Relaxed structures from a DFT study of these cases:
- Re (P63/mmc)
- pseudomorphic Re on Ag(100)

They can include metastable forms and reference structures, such as a clean host or a free molecule. Learned potentials proposed many of the starting structures, and made any amorphous part.

Whole layers (Ag9Re, net moment 0.9 μB), relaxed in r2SCAN+rVV10 with the first 2 atoms held:
10
Lattice="2.8829 0 0 0 2.8829 0 0 0 38.3" pbc="T T F"
Ag 0 0 2
Ag 1.441 1.441 4.039
Ag 0 0 6.087
Ag 1.441 1.441 8.135
Ag 0 0 10.179
Ag 1.441 1.441 12.225
Ag 0 0 14.266
Ag 1.441 1.441 16.31
Ag 0 0 18.361
Re 1.441 1.441 20.337

Whole layers (Ag9Re), relaxed in PBEsol with the first 2 atoms held:
10
Lattice="2.8668 0 0 0 2.8668 0 0 0 38.0859" pbc="T T F"
Ag 0 0 1.989
Ag 1.433 1.433 4.016
Ag 0 0 6.05
Ag 1.433 1.433 8.084
Ag 0 0 10.116
Ag 1.433 1.433 12.149
Ag 0 0 14.179
Ag 1.433 1.433 16.206
Ag 0 0 18.256
Re 1.433 1.433 20.195

Whole layers (Ag9Re), relaxed in rev-vdW-DF2 with the first 2 atoms held:
10
Lattice="2.9051 0 0 0 2.9051 0 0 0 38.5961" pbc="T T F"
Ag 0 0 2.015
Ag 1.453 1.453 4.07
Ag 0 0 6.131
Ag 1.453 1.453 8.192
Ag 0 0 10.251
Ag 1.453 1.453 12.31
Ag 0 0 14.368
Ag 1.453 1.453 16.421
Ag 0 0 18.494
Re 1.453 1.453 20.451

Whole layers (Ag9Re, net moment 0.8 μB), relaxed in RPBE with the first 2 atoms held:
10
Lattice="2.9775 0 0 0 2.9775 0 0 0 39.5578" pbc="T T F"
Ag 0 0 2.066
Ag 1.489 1.489 4.171
Ag 0 0 6.284
Ag 1.489 1.489 8.397
Ag 0 0 10.508
Ag 1.489 1.489 12.618
Ag 0 0 14.728
Ag 1.489 1.489 16.837
Ag 0 0 18.957
Re 1.489 1.489 20.904

Whole layers (Ag9Re2), relaxed in r2SCAN+rVV10 with the first 2 atoms held:
11
Lattice="2.8829 0 0 0 2.8829 0 0 0 38.3" pbc="T T F"
Ag 0 0 2
Ag 1.441 1.441 4.039
Ag 0 0 6.084
Ag 1.442 1.442 8.13
Ag 0.001 0.001 10.17
Ag 1.442 1.442 12.211
Ag 0.001 0.001 14.251
Ag 1.443 1.443 16.293
Ag 0.002 0.002 18.312
Re 1.446 1.446 20.483
Re 0.004 0.004 21.904

Whole layers (Ag9Re2), relaxed in PBEsol with the first 2 atoms held:
11
Lattice="2.8668 0 0 0 2.8668 0 0 0 38.0859" pbc="T T F"
Ag 0 0 1.989
Ag 1.433 1.433 4.016
Ag 0.002 0.002 6.048
Ag 1.437 1.437 8.08
Ag 0.005 0.005 10.109
Ag 1.44 1.44 12.139
Ag 0.007 0.007 14.166
Ag 1.441 1.441 16.197
Ag 0.008 0.008 18.21
Re 1.441 1.441 20.366
Re 0.007 0.007 21.807

Whole layers (Ag9Re2), relaxed in rev-vdW-DF2 with the first 2 atoms held:
11
Lattice="2.9051 0 0 0 2.9051 0 0 0 38.5961" pbc="T T F"
Ag 0 0 2.015
Ag 1.453 1.453 4.07
Ag 2.904 2.904 6.132
Ag 1.45 1.45 8.196
Ag 2.901 2.901 10.255
Ag 1.447 1.447 12.315
Ag 2.899 2.899 14.372
Ag 1.445 1.445 16.433
Ag 2.896 2.896 18.471
Re 1.441 1.441 20.652
Re 2.894 2.894 22.077

Whole layers (Ag9Re2), relaxed in RPBE with the first 2 atoms held:
11
Lattice="2.9775 0 0 0 2.9775 0 0 0 39.5578" pbc="T T F"
Ag 0 0 2.066
Ag 1.489 1.489 4.171
Ag 0.001 0.001 6.282
Ag 1.491 1.491 8.396
Ag 0.004 0.004 10.505
Ag 1.494 1.494 12.615
Ag 0.006 0.006 14.722
Ag 1.495 1.495 16.833
Ag 0.007 0.007 18.918
Re 1.496 1.496 21.135
Re 0.007 0.007 22.512

Whole layers (Ag9Re3), relaxed in PBEsol with the first 2 atoms held:
12
Lattice="2.8668 0 0 0 2.8668 0 0 0 38.0859" pbc="T T F"
Ag 0 0 1.989
Ag 1.433 1.433 4.016
Ag 0 0 6.053
Ag 1.433 1.433 8.09
Ag 0 0 10.124
Ag 1.433 1.433 12.157
Ag 2.866 2.866 14.19
Ag 1.432 1.432 16.218
Ag 2.865 2.865 18.253
Re 1.431 1.431 20.291
Re 2.865 2.865 22.097
Re 1.432 1.432 23.805

Whole layers (Ag9Re3), relaxed in rev-vdW-DF2 with the first 2 atoms held:
12
Lattice="2.9051 0 0 0 2.9051 0 0 0 38.5961" pbc="T T F"
Ag 0 0 2.015
Ag 1.453 1.453 4.07
Ag 0.001 0.001 6.134
Ag 1.455 1.455 8.197
Ag 0.003 0.003 10.258
Ag 1.457 1.457 12.318
Ag 0.006 0.006 14.378
Ag 1.46 1.46 16.434
Ag 0.009 0.009 18.492
Re 1.463 1.463 20.548
Re 0.01 0.01 22.345
Re 1.463 1.463 24.04

Whole layers (Ag9Re3), relaxed in RPBE with the first 2 atoms held:
12
Lattice="2.9775 0 0 0 2.9775 0 0 0 39.5578" pbc="T T F"
Ag 0 0 2.066
Ag 1.489 1.489 4.171
Ag 0 0 6.284
Ag 1.488 1.488 8.399
Ag 2.977 2.977 10.511
Ag 1.488 1.488 12.622
Ag 0 0 14.734
Ag 1.489 1.489 16.84
Ag 0 0 18.945
Re 1.488 1.488 21.004
Re 0 0 22.777
Re 1.488 1.488 24.377

Whole layers (Ag9Re3), relaxed in RPBE with the first 2 atoms held:
12
Lattice="2.9775 0 0 0 2.9775 0 0 0 39.5578" pbc="T T F"
Ag 0 0 2.066
Ag 1.489 1.489 4.171
Ag 0.004 2.976 6.281
Ag 1.497 1.485 8.394
Ag 0.013 2.972 10.504
Ag 1.506 1.481 12.612
Ag 0.021 2.969 14.722
Ag 1.512 1.477 16.825
Ag 0.025 2.963 18.928
Re 1.568 1.523 20.989
Re 2.899 2.859 22.757
Re 1.502 1.459 24.36

Whole layers (Ag9Re3), relaxed in r2SCAN+rVV10 with the first 2 atoms held:
12
Lattice="2.8829 0 0 0 2.8829 0 0 0 38.3" pbc="T T F"
Ag 0 0 2
Ag 1.441 1.441 4.039
Ag 2.882 2.882 6.09
Ag 1.441 1.44 8.139
Ag 2.882 2.88 10.185
Ag 1.44 1.438 12.23
Ag 2.881 2.878 14.275
Ag 1.439 1.436 16.315
Ag 2.881 2.877 18.353
Re 1.438 1.434 20.403
Re 2.881 2.877 22.195
Re 1.439 1.435 23.891

Whole layers (Ag9Re), relaxed in r2SCAN+rVV10 with the first 2 atoms held:
10
Lattice="2.8829 0 0 0 2.8829 0 0 0 38.3" pbc="T T F"
Ag 0 0 2
Ag 1.441 1.441 4.039
Ag 0 0 6.086
Ag 1.441 1.441 8.137
Ag 0 0 10.181
Ag 1.441 1.441 12.224
Ag 0 0 14.268
Ag 1.441 1.441 16.316
Re 0 0 18.311
Ag 1.441 1.441 20.223

Whole layers (Ag9Re), relaxed in PBEsol with the first 2 atoms held:
10
Lattice="2.8668 0 0 0 2.8668 0 0 0 38.0859" pbc="T T F"
Ag 0 0 1.989
Ag 1.433 1.433 4.016
Ag 0 0 6.048
Ag 1.433 1.433 8.085
Ag 0 0 10.116
Ag 1.433 1.433 12.146
Ag 0 0 14.177
Ag 1.433 1.433 16.218
Re 0 0 18.197
Ag 1.433 1.433 20.091

Whole layers (Ag9Re), relaxed in rev-vdW-DF2 with the first 2 atoms held:
10
Lattice="2.9051 0 0 0 2.9051 0 0 0 38.5961" pbc="T T F"
Ag 0 0 2.015
Ag 1.453 1.453 4.07
Ag 0 0 6.13
Ag 1.453 1.453 8.196
Ag 0 0 10.255
Ag 1.453 1.453 12.313
Ag 0 0 14.374
Ag 1.453 1.453 16.44
Re 0 0 18.433
Ag 1.453 1.453 20.345

Whole layers (Ag9Re), relaxed in RPBE with the first 2 atoms held:
10
Lattice="2.9775 0 0 0 2.9775 0 0 0 39.5578" pbc="T T F"
Ag 0 0 2.066
Ag 1.489 1.489 4.171
Ag 0 0 6.285
Ag 1.489 1.489 8.404
Ag 0 0 10.515
Ag 1.489 1.489 12.627
Ag 0 0 14.741
Ag 1.489 1.489 16.859
Re 0 0 18.85
Ag 1.489 1.489 20.749
